Relaxed surfaces of As5Co4W2GeTi2CaNa (Pm)

Miller indices refer to the conventional cell with roughly a = 6.8 Å, b = 3.9 Å, c = 10.7 Å, beta = 102.2°. A slab's termination, or an adsorbate's site, needn't be the most stable one. Unless it was free, the lattice is the bulk crystal's, which may come from another functional.

A (001) slab (5 As, 1 Ca, 4 Co, 1 Ge, 1 Na, 2 Ti and 2 W atoms), relaxed in r2SCAN with the first 6 atoms held:
16
Lattice="3.9255 0 0 0 6.7926 0 0 0 23.3317" pbc="T T F"
Ti 1.963 3.403 10.712
Ti 0 6.78 10.667
Co 0 2.24 11.823
Co 1.963 5.68 11.798
As 1.963 1.126 12.445
Ge 0 4.531 12.46
Na 1.963 1.148 7.593
Ca 0 4.495 7.682
As 0 2.26 9.403
As 1.963 5.661 9.368
W 0 2.272 14.135
W 1.963 5.649 14.121
Co 1.963 1.135 14.8
Co 0 4.522 14.851
As 0 6.792 15.746
As 1.963 3.394 15.762

A (001) slab (10 As, 2 Ca, 8 Co, 2 Ge, 2 Na, 4 Ti and 4 W atoms), relaxed in r2SCAN with the first 18 atoms held:
32
Lattice="6.7926 0 0 0 7.851 0 0 0 25.3742" pbc="T T F"
Ti 6.78 0 10.667
Ti 3.403 1.963 10.712
Ti 6.78 3.925 10.667
Ti 3.403 5.888 10.712
Co 2.24 0 11.823
Co 5.68 1.963 11.798
Co 2.24 3.925 11.823
Co 5.68 5.888 11.798
As 1.126 1.963 12.445
As 1.126 5.888 12.445
Ge 4.531 0 12.46
Ge 4.531 3.925 12.46
W 2.273 0 14.123
W 5.65 1.963 14.116
W 2.273 3.925 14.123
W 5.65 5.888 14.116
Co 1.138 1.963 14.808
Co 1.138 5.888 14.808
Ca 4.521 0.086 7.936
Na 1.139 5.73 7.863
As 2.209 0.032 9.403
As 5.697 2.034 9.401
As 2.31 3.859 9.442
As 5.612 5.836 9.382
Co 4.529 0.011 14.854
Co 4.511 3.925 14.861
As 3.379 1.925 15.829
As 6.741 3.935 15.807
As 3.432 5.954 15.825
As 0.036 7.815 15.82
Ca 2.263 4.014 17.376
Na 5.661 1.79 17.548
